Relaxed surfaces of Sr4Bi3Te (Im-3m)

Miller indices refer to the conventional cell with roughly a = 8.2 Å. A slab's termination, or an adsorbate's site, needn't be the most stable one. Unless it was free, the lattice is the bulk crystal's, which may come from another functional.

A (211) slab (12 Bi, 16 Sr and 4 Te atoms), relaxed in r2SCAN+rVV10 with the first 12 atoms held:
32
Lattice="7.0936 0 0 0 11.5837 0 0 0 28.7757" pbc="T T F"
Bi 0 0 12.716
Sr 3.547 0 12.716
Te 0 5.792 12.716
Sr 3.547 5.792 12.716
Sr 1.182 2.896 14.388
Bi 4.729 2.896 14.388
Sr 1.182 8.688 14.388
Bi 4.729 8.688 14.388
Te 2.365 0 16.06
Sr 5.911 0 16.06
Bi 2.365 5.792 16.06
Sr 5.911 5.792 16.06
Sr 4.417 2.82 7.731
Bi 0.96 3.155 8.018
Te 4.839 11.442 8.889
Sr 1.191 0.01 9.003
Bi 4.262 5.78 9.368
Sr 0.86 6.148 9.592
Bi 2.618 3.188 10.624
Sr 5.282 8.849 10.921
Sr 6.119 2.96 11.141
Bi 1.654 9.193 11.118
Sr 3.339 8.752 17.635
Bi 0.71 3.401 17.657
Sr 4.177 3.057 17.855
Bi 6.84 8.98 18.152
Sr 1.504 0.356 19.184
Bi 5.196 11.572 19.408
Sr 1.174 5.802 19.773
Te 4.619 5.65 19.887
Bi 1.404 8.947 20.758
Sr 5.042 8.612 21.045

A (211) slab (12 Bi, 16 Sr and 4 Te atoms), relaxed in r2SCAN+rVV10 with the first 16 atoms held:
32
Lattice="7.0936 0 0 0 11.5837 0 0 0 27.1038" pbc="T T F"
Bi 2.365 2.896 11.044
Sr 5.911 2.896 11.044
Bi 2.365 8.688 11.044
Sr 5.911 8.688 11.044
Bi 0 0 12.716
Sr 3.547 0 12.716
Te 0 5.792 12.716
Sr 3.547 5.792 12.716
Sr 1.182 2.896 14.388
Bi 4.729 2.896 14.388
Sr 1.182 8.688 14.388
Bi 4.729 8.688 14.388
Te 2.365 0 16.06
Sr 5.911 0 16.06
Bi 2.365 5.792 16.06
Sr 5.911 5.792 16.06
Sr 4.196 2.902 7.818
Sr 4.196 8.682 7.818
Bi 0.88 2.929 8.122
Bi 0.88 8.655 8.122
Te 4.757 0 9.126
Sr 1.217 0 9.382
Bi 4.588 5.792 9.394
Sr 1.042 5.792 9.554
Bi 0.739 3.392 17.678
Bi 0.739 8.192 17.678
Sr 4.183 3.046 18.071
Sr 4.183 8.538 18.071
Sr 1.522 0 19.093
Bi 5.207 0 19.359
Sr 0.787 5.792 19.892
Te 4.487 5.792 19.851

A (110) slab (18 Bi, 24 Sr and 6 Te atoms), relaxed in r2SCAN+rVV10 with the first 16 atoms held:
48
Lattice="7.0936 0 0 -2.3645 13.3757 0 0 0 29.8797" pbc="T T F"
Bi 2.365 1.672 13.492
Sr 5.911 1.672 13.492
Bi 0 5.016 13.492
Sr 3.547 5.016 13.492
Sr 1.182 8.36 13.492
Bi 4.729 8.36 13.492
Sr -1.182 11.704 13.492
Bi 2.365 11.704 13.492
Te 0 0 16.388
Sr 3.547 0 16.388
Sr 1.182 3.344 16.388
Bi 4.729 3.344 16.388
Sr -1.182 6.688 16.388
Te 2.365 6.688 16.388
Bi 0 10.032 16.388
Sr 3.547 10.032 16.388
Bi 2.932 1.235 7.193
Bi 2.303 12.072 7.402
Sr 3.872 4.845 7.648
Bi 0.473 4.983 7.692
Sr 6.361 1.779 7.814
Sr 0.941 8.306 7.751
Bi 4.246 8.209 8.04
Sr -1.182 11.727 7.98
Te 4.725 3.315 10.455
Te 0.04 9.992 10.49
Sr 3.683 0.101 10.585
Sr 1.337 3.424 10.621
Sr -0.967 6.584 10.582
Bi 2.757 6.929 10.611
Sr 3.505 10.28 10.642
Bi 0.214 0.16 10.729
Bi 5.259 8.697 18.962
Sr 1.562 8.603 19.129
Bi 0.005 5.038 19.37
Sr 3.571 5.347 19.372
Sr 5.475 1.89 19.46
Sr -1.582 12.033 19.463
Bi 1.908 12.088 19.545
Bi 1.764 2.392 19.573
Sr -1.177 7.93 22.142
Bi 2.398 7.332 22.17
Sr 2.885 0.631 22.275
Sr 1.014 4.131 22.474
Sr 2.634 10.719 22.537
Te 4.769 3.371 22.64
Te -1.083 11.163 22.828
Bi 6.42 0.789 22.888

A (111) slab (30 Bi, 40 Sr and 10 Te atoms), relaxed in r2SCAN+rVV10 with the first 24 atoms held:
80
Lattice="11.5837 0 0 0 20.0636 0 0 0 27.2226" pbc="T T F"
Bi 0 3.344 12.429
Te 5.792 3.344 12.429
Bi 2.896 8.36 12.429
Bi 8.688 8.36 12.429
Te 0 13.376 12.429
Bi 5.792 13.376 12.429
Bi 2.896 18.392 12.429
Bi 8.688 18.392 12.429
Sr 0 0 13.611
Sr 5.792 0 13.611
Sr 2.896 5.016 13.611
Sr 8.688 5.016 13.611
Sr 0 10.032 13.611
Sr 5.792 10.032 13.611
Sr 2.896 15.048 13.611
Sr 8.688 15.048 13.611
Bi 2.896 1.672 14.794
Bi 8.688 1.672 14.794
Te 0 6.688 14.794
Bi 5.792 6.688 14.794
Bi 2.896 11.704 14.794
Bi 8.688 11.704 14.794
Bi 0 16.72 14.794
Te 5.792 16.72 14.794
Bi 5.812 5.882 7.942
Bi 0.498 16.154 8.046
Sr 5.593 13.334 8.881
Sr 0.028 3.534 8.962
Sr 2.748 18.432 9.049
Sr 5.835 2.81 9.082
Sr 3.085 8.274 9.073
Sr 8.443 8.282 9.052
Sr 11.335 13.166 9.141
Sr 9.182 18.119 9.056
Te 0.044 0.371 9.269
Te 5.748 10.209 9.405
Bi 3.137 4.893 9.585
Bi 8.493 4.908 9.608
Bi 11.542 9.816 9.587
Bi 6.126 19.674 9.664
Bi 2.834 14.948 9.797
Bi 8.296 14.737 10.111
Sr 8.813 1.616 11.221
Sr 2.827 1.666 11.333
Sr 2.799 11.63 11.311
Sr 5.786 6.553 11.383
Sr 8.643 11.545 11.381
Sr 0.109 16.536 11.45
Sr 5.715 16.735 11.37
Sr 11.573 6.782 11.459
Sr 2.766 8.185 15.717
Sr 8.825 8.226 15.717
Sr 0.003 3.045 15.764
Sr 8.833 18.247 15.824
Sr 2.727 18.288 15.756
Sr 5.805 13.374 15.985
Sr 11.524 13.456 16.005
Sr 5.787 3.29 16.135
Bi 2.787 4.243 17.013
Bi 8.795 4.213 17.003
Bi 2.976 15.137 17.214
Bi 8.485 15.133 17.317
Bi 0.003 9.855 17.362
Bi 5.763 19.037 17.406
Te 11.569 19.913 17.406
Sr 11.582 6.228 18.074
Sr 5.781 8.87 18.246
Sr 2.737 1.15 18.357
Sr 8.817 1.141 18.37
Sr 11.521 16.61 18.428
Sr 2.516 11.924 18.67
Sr 9.011 11.923 18.669
Bi 2.324 8.518 18.989
Bi 9.277 8.532 18.994
Bi 3.444 17.579 19.029
Te 5.756 11.975 19.14
Bi 8.025 17.606 19.091
Te 5.774 1.404 19.173
Sr 5.745 15.212 19.383
Te 11.557 13.622 19.615

A (321) slab (15 Bi, 20 Sr and 5 Te atoms), relaxed in r2SCAN+rVV10 with the first 12 atoms held:
40
Lattice="7.0936 0 0 -2.3645 17.6945 0 0 0 26.3456" pbc="T T F"
Bi 2.365 6.951 12.078
Sr 5.911 6.951 12.078
Sr 1.182 15.799 12.078
Bi 4.729 15.799 12.078
Te 0 3.792 13.173
Sr 3.547 3.792 13.173
Sr -1.182 12.639 13.173
Bi 2.365 12.639 13.173
Sr 1.182 0.632 14.267
Bi 4.729 0.632 14.267
Bi 0 9.479 14.267
Sr 3.547 9.479 14.267
Te 2.64 15.72 7.393
Sr 4.633 1.204 7.619
Sr -0.985 15.958 7.705
Bi 1.149 1.521 7.97
Sr 3.994 7.402 9.003
Bi 0.683 7.439 9.32
Bi 4.555 3.918 9.758
Sr 3.269 13.466 9.769
Sr 1.069 4.264 9.899
Bi -0.552 13.846 10.097
Te 4.414 10.284 10.324
Bi 2.8 1.305 10.589
Sr 0.918 10.366 10.87
Sr 6.303 1.241 11.104
Bi 4.704 6.32 15.292
Sr 3.298 15.051 15.316
Te -0.346 15.318 15.349
Sr 1.262 6.304 15.625
Sr 5.769 3.169 16.299
Bi 5.401 11.33 16.361
Sr 1.733 11.539 16.894
Bi 2.111 2.91 17
Sr 1.365 17.519 17.531
Bi 0.345 0.58 17.869
Sr 5.165 8.383 17.878
Te 1.762 8.447 18.045
Sr -1.126 14.338 18.291
Bi 2.522 14.449 18.534
